Relaxed structures from a DFT study of these cases:
- an O vacancy with added H near the interface of amorphous Al2O3 on amorphous SiO2
- an O vacancy near the interface of amorphous Al2O3 on amorphous SiO2

They can include metastable forms and reference structures, such as a clean host or a free molecule. Learned potentials proposed many of the starting structures, and made any amorphous part.

A periodic cell (Al52HO147Si35, net moment 1 μB), relaxed in HSE06:
235
Lattice="11 0 0 0 11 0 0 0 24.3453" pbc="T T T"
Al 2.37 8.41 0.044
Al 5.369 0.986 0.12
Al 2.503 2.885 0.147
O 2.872 6.319 0.203
Si 7.127 7.401 0.266
O 4.173 8.703 0.345
O 1.042 1.937 0.379
Si 8.893 5.135 0.427
O 4.079 2.134 0.506
Al 5.99 4.803 0.592
O 2.36 10.28 0.612
Al 0.854 0.204 0.778
Al 10.515 2.79 0.869
O 9.463 1.504 1.22
O 7.642 4.344 1.155
O 6.058 6.529 1.179
Al 9.855 7.741 1.232
O 8.095 8.283 1.268
O 9.569 6.016 1.645
Al 3.828 10.009 1.605
O 5.149 0.175 1.73
O 1.857 7.978 1.69
O 2.637 3.661 1.775
Al 2.385 6.302 1.931
O 5.434 4.075 2.074
Al 4.173 2.915 2.183
O 10.923 3.537 2.411
O 0.619 10.838 2.528
Al 8.517 1.25 2.604
O 10.521 8.5 2.609
O 7.501 10.82 2.804
Al 5.436 6.761 2.913
Al 7.425 9.075 2.855
Al 1.257 9.165 2.878
Al 7.132 4.095 3.006
Al 10.322 5.131 3.009
O 1.21 5.516 2.968
O 5.821 8.439 2.962
O 7.087 2.253 3.106
Al 1.521 3.66 3.203
O 3.691 6.422 3.169
O 3.077 9.845 3.182
Al 5.931 0.837 3.268
O 4.409 1.951 3.631
O 8.759 4.377 3.7
O 1.643 1.976 3.917
O 6.357 5.593 3.911
Al 0.325 0.835 3.954
O 9.616 1.348 3.997
O 8.406 8.392 4.118
O 10.181 6.253 4.339
O 2.777 4.036 4.431
Al 10.202 7.982 4.356
O 0.982 8.544 4.522
Al 3.862 10.259 4.695
O 5.545 10.798 4.686
Al 3.03 5.729 4.75
Al 3.151 2.303 4.988
Al 9.438 2.373 5.432
O 10.882 3.347 5.44
Al 9.142 5.188 5.367
O 0.248 10.863 5.489
O 2.981 0.501 5.613
Al 6.216 5.935 5.739
O 3.566 8.796 5.654
O 4.403 5.684 5.794
Al 7.901 8.188 5.831
O 7.98 6.369 5.971
Al 1.878 8.322 5.976
O 8.405 3.64 6.082
O 1.998 6.579 6.093
O 7.977 10.013 6.141
O 6.1 7.717 6.196
O 9.852 8.329 6.223
Al 6.505 10.998 6.228
O 6.573 1.649 6.535
Al 9.692 10.403 6.48
Al 1.597 0.103 6.625
O 9.506 1.224 6.75
O 3.54 2.934 6.682
O 10.304 5.508 6.758
Al 4.733 8.52 6.941
O 6.109 4.569 6.968
Al 7.104 3.14 7.115
Al 10.979 3.952 7.058
Al 4.362 4.524 7.236
O 5.61 9.992 7.304
O 1.669 9.459 7.391
O 1.262 1.446 7.69
O 1.571 4.24 7.687
Al 9.883 6.907 7.724
Al 1.88 5.956 7.79
Al 2.516 2.785 8.199
O 10.101 10.492 8.226
Al 10.503 1.321 8.328
O 3.58 5.886 8.291
O 10.129 3.118 8.396
O 0.545 6.875 8.566
O 8.787 8.123 8.568
O 3.975 8.76 8.562
O 8.706 5.702 8.756
O 7.348 3.244 8.907
O 4.324 3.636 8.962
Al 2.374 9.278 9.099
Al 5.688 9.628 9.053
Al 8.933 4.041 9.325
Al 8.945 9.709 9.301
Al 7.735 7.001 9.421
O 7.313 10.36 9.428
O 6.202 7.91 9.625
O 5.066 0.218 9.7
Al 5.886 3.628 9.842
O 1.996 2.692 9.887
H 0.427 4.863 10.025
Al 3.851 5.301 10.05
O 2.364 10.825 9.96
O 10.819 1.099 10.177
O 5.695 5.282 10.37
Al 0.643 6.586 10.43
O 1.887 8.03 10.41
Al 6.666 0.665 10.566
Al 1.546 1.262 10.799
O 9.559 9.938 10.891
O 8.271 1.246 10.983
O 9.303 4.051 10.986
Al 3.98 10.883 11.037
Al 1.527 4.039 11.075
O 10.233 7.344 11.084
Si 9.655 0.486 11.226
O 5.98 2.504 11.203
O 4.029 6.757 11.18
O 7.746 6.75 11.157
Al 5.871 6.967 11.238
Si 3.028 7.956 11.627
O 3.868 9.27 11.576
O 3.255 4.087 11.685
O 5.736 -0.001 11.96
O 2.947 0.895 12.083
O 0.901 2.607 12.136
O 1.119 5.623 12.054
Si 9.04 7.129 12.116
Si 8.98 4.339 12.514
O 10.256 0.757 12.7
Si 6.321 2.993 12.768
O 7.416 4.128 12.764
O 5.989 7.76 12.802
O 9.319 5.823 13.016
O 2.33 7.645 13.047
O 8.551 8.293 13.122
Si 10.808 2.159 13.3
Si 3.521 3.926 13.29
Si 6.007 0.24 13.532
O 9.765 3.338 13.483
O 5.103 3.786 13.459
Si 1.685 6.217 13.479
O 6.747 1.686 13.625
Si 3.129 1.01 13.721
Si 7.061 8.419 13.791
O 2.945 2.585 14.017
O 2.819 5.186 14.024
O 6.83 10.013 14.118
O 4.546 0.425 14.196
O 2.031 0.106 14.464
O 0.56 6.446 14.591
O 0.209 1.835 14.823
O 7.045 7.721 15.246
Si 0.994 0.653 15.584
Si 10.961 6.54 16.085
O 0.093 10.464 16.148
O 9.778 5.468 16.366
O 10.368 8.019 16.374
O 1.809 1.291 16.799
Si 6.858 7.836 16.835
O 1.166 6.248 17.107
O 5.393 7.287 17.231
Si 10.664 9.351 17.237
O 7.078 9.412 17.282
O 7.784 6.715 17.54
O 8.18 1.16 17.58
O 1.682 3.737 17.642
Si 8.845 5.521 17.7
O 8.229 4.001 17.897
O 3.214 8.327 17.917
Si 1.858 2.215 18.098
O 9.418 9.908 18.079
Si 7.958 10.568 18.06
Si 1.849 5.251 18.16
O 3.408 5.686 18.198
Si 4.21 7.099 18.276
O 0.741 9.005 18.373
Si 8.033 2.511 18.542
O 3.296 2.011 18.812
O 9.755 6.074 18.928
Si 2.213 9.005 18.977
O 0.751 1.709 19.19
O 6.545 2.289 19.179
O 2.629 10.518 19.244
O 7.269 10.762 19.522
O 1.117 5.315 19.613
O 9.069 2.427 19.807
O 4.693 7.214 19.835
Si 3.332 0.802 19.889
Si 6.339 0.962 20.108
O 4.835 0.43 20.187
Si 10.674 5.763 20.224
O 2.34 8.129 20.336
Si 0.81 1.399 20.796
O 9.75 4.701 21.005
Si 3.654 7.502 21.054
O 2.399 1.247 21.161
Si 9.588 3.137 21.18
O 0.006 0.105 21.299
O 10.972 6.842 21.358
O 6.641 1.336 21.618
O 0.076 2.612 21.557
O 3.353 6.184 21.925
O 4.322 8.597 22.038
O 9.922 8.982 22.116
O 8.558 2.853 22.387
Si 10.121 10.516 22.538
Si -0.001 7.866 22.598
O 8.701 0.255 22.708
Si 7.721 1.526 22.782
O 1.511 8.338 22.92
O 2.497 4.046 23.257
Si 3.425 5.35 23.307
Si 5.052 9.133 23.342
O 5.126 10.704 23.363
O 6.467 8.358 23.533
O 4.957 4.904 23.604
O 8 6.215 23.897
O 10.47 7.359 24.041
O 10.831 10.504 23.969
O 6.883 1.733 24.142
O 9.983 4.137 24.234

A periodic cell (Al52HO147Si35, charge -1), relaxed in HSE06:
235
Lattice="11 0 0 0 11 0 0 0 24.3453" pbc="T T T"
Al 2.345 8.681 0.05
Al 5.34 0.982 0.144
Al 2.524 2.892 0.113
O 2.896 6.182 0.245
Si 7.159 7.458 0.181
O 1.037 1.979 0.347
O 4.172 8.663 0.262
O 4.112 2.192 0.513
Si 8.921 5.207 0.467
Al 6.003 4.851 0.58
O 2.516 10.38 0.645
Al 0.982 0.25 0.779
Al 10.521 2.857 0.855
O 6.099 6.595 1.108
O 9.413 1.605 1.155
O 7.654 4.406 1.167
O 8.092 8.38 1.181
Al 9.848 7.782 1.277
O 1.85 8.075 1.646
O 5.179 0.191 1.74
O 2.602 3.686 1.709
O 9.512 6.072 1.743
Al 4.104 9.788 1.762
Al 2.351 6.388 1.883
O 5.42 4.196 2.082
Al 4.158 3.028 2.175
O 10.897 3.62 2.402
O 0.674 10.926 2.504
Al 8.473 1.383 2.551
O 5.63 8.649 2.63
O 10.506 8.622 2.604
Al 7.336 9.207 2.727
Al 5.439 6.873 2.798
O 7.493 10.935 2.79
O 1.192 5.596 2.941
Al 1.292 9.234 2.93
Al 7.132 4.21 3.026
O 7.046 2.36 3.1
Al 1.527 3.775 3.142
Al 10.295 5.184 3.124
O 3.718 6.529 3.061
O 3.092 9.842 3.208
Al 5.896 0.923 3.273
O 4.405 2.018 3.581
O 8.755 4.343 3.831
O 6.418 5.791 3.832
Al 0.283 0.981 3.857
O 9.609 1.571 3.899
O 1.57 2.148 3.949
O 8.198 8.408 3.974
O 2.918 4.098 4.247
Al 10.156 8.146 4.323
O 10.147 6.392 4.394
Al 3.144 5.785 4.618
O 0.964 8.618 4.553
Al 3.787 10.31 4.746
O 5.475 10.875 4.684
Al 3.164 2.409 4.914
Al 9.398 2.732 5.25
O 0.203 0.075 5.361
O 10.811 3.799 5.424
O 2.983 0.671 5.537
Al 9.24 5.425 5.591
O 4.505 5.674 5.675
Al 6.269 6.087 5.719
O 3.478 8.845 5.688
O 2.065 6.52 5.794
Al 7.886 8.387 5.753
O 9.726 8.796 5.926
O 7.982 6.566 5.981
Al 1.734 8.327 6.119
O 7.826 10.226 6.087
O 6.055 7.872 6.164
Al 6.368 0.163 6.264
O 8.477 3.874 6.268
Al 9.596 10.619 6.276
Al 1.536 0.345 6.476
O 6.48 1.833 6.542
O 9.492 1.487 6.559
O 3.505 3.079 6.638
Al 4.669 8.636 6.928
O 6.187 4.717 6.998
Al 10.938 4.117 7.144
O 10.365 5.774 7.054
Al 7.136 3.264 7.183
Al 4.46 4.568 7.153
O 1.68 9.832 7.238
O 5.453 10.156 7.35
Al 2.07 6.075 7.51
O 1.175 1.688 7.558
O 1.546 4.412 7.759
O 1.412 7.635 7.889
Al 2.468 2.913 8.134
O 9.943 10.674 8.055
Al 10.408 1.45 8.177
O 3.709 5.912 8.165
O 10.095 3.234 8.46
Al 10.043 6.629 8.542
O 3.933 8.762 8.588
O 8.892 8.064 8.688
Al 2.157 9.061 8.819
O 7.28 3.241 8.993
O 4.363 3.691 8.982
O 8.533 5.633 8.964
Al 5.611 9.605 9.079
Al 8.911 9.766 9.143
O 7.256 10.342 9.277
Al 8.85 3.973 9.489
Al 7.679 7.059 9.507
O 6.145 7.909 9.698
O 2.047 2.653 9.841
O 2.162 10.649 9.816
Al 3.971 5.365 9.891
O 5.04 0.056 10.018
O 10.794 1.16 10.03
Al 5.847 3.558 9.99
H 2.277 5.127 10.008
O 5.751 5.261 10.464
O 1.808 7.951 10.479
Al 6.743 0.528 10.59
Al 1.459 1.196 10.633
O 8.299 1.384 10.636
Al 0.41 6.766 10.714
O 9.527 10.015 10.737
Al 3.595 10.646 10.857
Si 9.61 0.567 11.046
O 9.461 4.159 11.085
O 4.017 6.737 11.11
Al 1.788 3.901 11.152
O 5.928 2.366 11.333
O 7.788 6.932 11.265
Al 5.861 6.959 11.333
Si 2.971 7.868 11.642
O 3.772 9.216 11.748
O 3.418 3.917 11.798
O 10.361 7.591 11.797
O 2.724 0.763 11.931
O 1.071 5.425 12.001
O 6.665 10.603 12.042
O 0.918 2.562 12.069
Si 8.954 7.23 12.409
O 10.099 0.858 12.558
Si 9.016 4.346 12.61
O 7.484 3.915 12.741
Si 6.344 2.837 12.888
O 5.882 7.612 12.961
O 2.316 7.413 13.051
Si 10.821 2.143 13.223
O 9.094 5.827 13.206
Si 3.606 3.764 13.389
O 8.385 8.345 13.407
Si 6.195 0.049 13.479
Si 3.124 0.84 13.528
Si 1.644 6.003 13.468
O 4.598 0.283 13.591
O 9.91 3.406 13.559
O 5.184 3.675 13.654
O 6.789 1.55 13.763
O 3.006 2.377 13.989
Si 6.876 8.321 14.008
O 2.761 4.975 14.061
O 2.162 10.926 14.438
O 6.543 9.852 14.487
O 0.532 6.228 14.598
O 0.289 1.657 14.68
O 6.945 7.512 15.399
Si 1.076 0.516 15.491
Si 10.97 6.397 16.103
O 0.138 10.358 16.068
O 9.742 5.393 16.428
O 10.453 7.907 16.368
O 1.847 1.191 16.721
Si 6.811 7.699 16.978
O 1.158 6.066 17.135
Si 10.687 9.28 17.181
O 5.369 7.092 17.349
O 7.013 9.282 17.405
O 8.166 1.069 17.609
O 1.571 3.566 17.721
O 7.79 6.637 17.699
Si 8.853 5.439 17.788
O 3.099 8.043 17.877
O 8.241 3.915 17.953
O 9.402 9.817 17.974
Si 1.836 2.03 18.076
Si 7.942 10.469 18.083
Si 1.814 5.078 18.216
O 3.39 5.451 18.254
Si 4.144 6.89 18.327
O 0.744 9.04 18.366
Si 8.052 2.42 18.579
O 3.272 1.889 18.814
Si 2.228 8.894 18.921
O 9.784 5.972 19.009
O 0.743 1.398 19.117
O 2.877 10.344 19.067
O 6.57 2.216 19.226
O 7.308 10.688 19.569
O 1.126 5.211 19.683
Si 3.378 0.646 19.849
O 9.104 2.332 19.831
O 4.608 7.114 19.868
Si 6.395 0.897 20.171
O 4.878 0.415 20.276
Si 10.692 5.659 20.314
O 2.287 8.113 20.338
Si 0.798 1.212 20.742
O 2.366 0.941 21.099
O 9.761 4.591 21.082
Si 3.599 7.499 21.082
Si 9.678 3.011 21.201
O 10.861 0.053 21.329
O 0.22 2.551 21.418
O 10.996 6.738 21.45
O 6.772 1.284 21.653
O 3.321 6.21 21.978
O 4.307 8.657 21.959
O 9.937 8.885 22.22
O 8.777 2.626 22.476
Si 10.112 10.424 22.637
Si 0.04 7.785 22.675
O 8.657 0.055 22.913
Si 7.786 1.411 22.887
O 1.54 8.33 22.935
O 2.574 3.984 23.164
Si 3.45 5.319 23.32
Si 5.046 9.146 23.281
O 5.149 10.714 23.349
O 6.467 8.364 23.425
O 5.012 4.913 23.559
O 8.065 6.268 23.877
O 10.956 10.479 23.996
O 10.546 7.303 24.136
O 6.878 1.712 24.177
O 10.009 4.231 24.24

A periodic cell (Al52O148Si35), relaxed in r2SCAN:
235
Lattice="11 0 0 0 11 0 0 0 24.3453" pbc="T T T"
Al 2.481 2.864 0.034
Al 5.439 1.064 0.091
O 0.923 2.048 0.221
O 3.949 8.994 0.221
O 3.001 6.167 0.272
Si 7.046 7.524 0.256
O 4.114 2.185 0.41
Si 8.809 5.277 0.405
Al 5.909 4.896 0.573
O 2.164 10.65 0.627
Al 10.476 2.933 0.789
Al 0.455 0.422 0.876
O 7.575 4.443 1.11
O 5.984 6.622 1.15
Al 9.823 7.827 1.191
O 8.06 8.396 1.232
O 9.676 1.438 1.254
O 1.782 8.175 1.54
Al 3.685 10.281 1.535
O 5.146 0.26 1.696
O 2.584 3.582 1.677
O 9.439 6.134 1.658
Al 2.345 6.503 1.829
Al 4.148 2.942 2.105
O 5.369 4.155 2.055
O 10.838 3.616 2.375
Al 8.558 1.295 2.607
O 10.475 8.533 2.603
O 0.477 10.908 2.609
O 1.146 5.618 2.76
O 7.527 10.875 2.817
Al 5.38 6.848 2.888
Al 7.43 9.123 2.878
Al 1.182 9.264 2.853
O 7.103 2.322 2.97
Al 7.104 4.168 2.966
Al 10.275 5.235 2.95
O 5.83 8.498 2.976
Al 1.496 3.759 3.056
O 3.615 6.592 3.138
O 2.991 9.967 3.108
Al 5.942 0.918 3.25
O 4.394 2.015 3.589
O 8.722 4.464 3.692
O 1.62 2.068 3.8
O 6.336 5.678 3.864
Al 0.305 0.949 4.028
O 9.577 1.415 4.054
O 8.389 8.4 4.153
O 2.703 4.163 4.319
O 10.214 6.271 4.354
Al 10.188 8.005 4.351
O 0.95 8.621 4.499
Al 3.795 10.36 4.609
O 5.502 10.783 4.593
Al 3.015 5.833 4.691
Al 3.072 2.41 4.902
Al 9.139 5.198 5.368
O 2.934 0.594 5.551
Al 9.449 2.294 5.587
O 3.542 8.877 5.554
O 0.242 10.953 5.556
O 0.009 3.069 5.654
O 4.402 5.735 5.711
Al 6.21 5.957 5.692
Al 7.92 8.186 5.898
Al 1.862 8.409 5.948
O 6.741 1.656 6.021
O 7.976 6.367 6.004
O 1.986 6.657 6.048
O 8.497 3.653 6.13
Al 6.506 10.991 6.086
O 9.867 8.325 6.242
O 7.965 9.996 6.175
O 6.094 7.757 6.268
Al 9.711 10.383 6.537
O 3.417 3.025 6.567
Al 1.621 0.225 6.666
O 10.342 5.461 6.727
O 6.099 4.478 6.784
Al 4.698 8.637 6.836
O 9.455 1.169 6.925
Al 7.086 3.04 6.954
Al 4.346 4.52 7.113
Al 0.022 3.915 7.156
O 5.443 10.176 7.257
O 1.741 9.553 7.373
Al 1.923 6.036 7.742
Al 9.855 6.874 7.705
O 1.343 1.478 7.861
O 1.589 4.325 7.859
O 3.656 5.992 8.166
Al 2.643 2.904 8.324
O 10.212 10.362 8.257
Al 10.542 1.279 8.43
O 3.884 8.465 8.445
O 10.193 3.09 8.542
O 0.539 6.897 8.52
O 8.542 8.058 8.49
O 6.965 2.73 8.694
O 4.322 3.616 8.735
O 9.001 5.725 8.9
Al 5.91 10.024 8.962
O 7.483 10.771 8.973
Al 2.357 9.296 9.087
Al 8.879 9.669 9.197
O 6.184 5.736 9.304
Al 4.757 6.916 9.273
Al 5.868 3.925 9.5
Al 7.691 6.76 9.526
Al 9.607 4.288 9.719
O 5.197 0.383 9.84
O 6 8.417 9.767
Al 6.868 1.348 9.902
O 2.518 10.838 9.975
O 2.187 2.811 10.108
O 10.889 0.979 10.241
Al 0.582 6.635 10.348
O 1.835 8.127 10.328
O 0.056 4.823 10.532
O 9.324 9.906 10.845
Al 1.637 1.274 10.86
O 8.314 1.359 10.883
O 5.971 2.844 10.948
O 2.155 5.883 10.883
O 8.442 4.142 10.969
O 4.449 6.834 11.02
Al 4.032 10.719 11.1
Si 9.584 0.437 11.205
Al 1.521 4.12 11.214
O 7.841 7.22 11.169
Si 2.928 7.406 11.423
O 10.471 7.376 11.437
Al 5.514 8.369 11.624
O 3.759 8.98 11.556
O 5.671 10.326 12.02
O 3.076 0.835 12.173
O 0.914 2.418 12.183
Si 9.079 7.232 12.216
Si 6.022 3.028 12.571
Si 8.605 4.337 12.557
O 10.088 0.676 12.723
O 4.599 3.736 12.927
O 2.027 4.507 12.998
O 9.076 5.799 13.011
O 2.566 7.184 13.035
O 6.255 1.585 13.246
Si 10.69 2.094 13.241
O 9.662 3.307 13.216
O 7.128 4.022 13.151
O 6.105 7.943 13.184
O 8.743 8.341 13.364
Si 5.92 0.014 13.472
Si 3.132 0.808 13.829
Si 3.325 3.828 13.874
Si 2.106 5.953 13.949
Si 7.294 8.551 14.069
O 4.487 0.062 14.266
O 7.034 10.178 14.268
O 1.869 0.007 14.416
O 3.048 2.346 14.412
O 0.76 6.272 14.746
O 0.096 1.855 14.792
O 3.252 5.147 14.851
Si 0.851 0.628 15.53
O 7.309 7.857 15.522
O 10.872 10.502 16.11
Si 0.07 6.456 16.217
O 9.816 5.458 16.435
O 10.554 7.969 16.448
O 1.758 1.181 16.733
Si 6.939 7.789 17.077
Si 10.692 9.367 17.25
O 1.205 6.098 17.294
O 5.484 7.111 17.299
O 7.025 9.343 17.636
O 8.284 1.062 17.707
O 1.61 3.556 17.748
Si 8.938 5.452 17.811
O 7.887 6.671 17.774
O 3.164 7.996 17.788
O 8.348 3.92 17.944
Si 1.82 2.002 18.102
O 9.442 9.757 18.188
Si 1.914 5.05 18.287
O 3.495 5.429 18.262
Si 4.242 6.885 18.281
O 0.906 9.254 18.29
Si 8.014 10.501 18.27
Si 8.144 2.45 18.618
O 3.263 1.855 18.826
Si 2.36 8.911 18.837
O 9.895 5.898 19.042
O 3.179 10.274 19.015
O 0.74 1.318 19.129
O 6.632 2.297 19.211
Si 3.457 0.609 19.848
O 1.247 5.129 19.769
O 4.667 7.162 19.835
O 7.397 10.814 19.753
O 9.162 2.365 19.902
Si 6.447 1.051 20.245
Si 10.798 5.595 20.349
O 2.32 8.118 20.255
O 4.941 0.559 20.377
Si 0.832 1.13 20.756
Si 3.63 7.541 21.04
O 2.383 0.759 21.076
O 9.871 4.566 21.187
Si 9.823 2.98 21.26
O 10.82 0.068 21.41
O 0.379 2.538 21.391
O 0.085 6.737 21.417
O 6.802 1.6 21.698
O 4.29 8.733 21.924
O 3.33 6.274 21.969
O 9.858 8.833 22.128
O 9.043 2.474 22.585
Si 0.021 7.801 22.605
Si 9.989 10.354 22.617
O 1.481 8.463 22.834
O 8.504 10.952 22.824
Si 7.848 1.424 22.896
O 2.548 4.025 23.139
Si 3.461 5.342 23.291
Si 4.952 9.281 23.267
O 5.161 10.849 23.261
O 5.025 4.901 23.482
O 6.323 8.46 23.553
O 7.953 6.371 23.865
O 10.554 7.313 24.075
O 10.723 10.346 24.063
O 9.899 4.283 24.209
O 7.032 1.712 24.255
Al 2.119 8.96 24.32
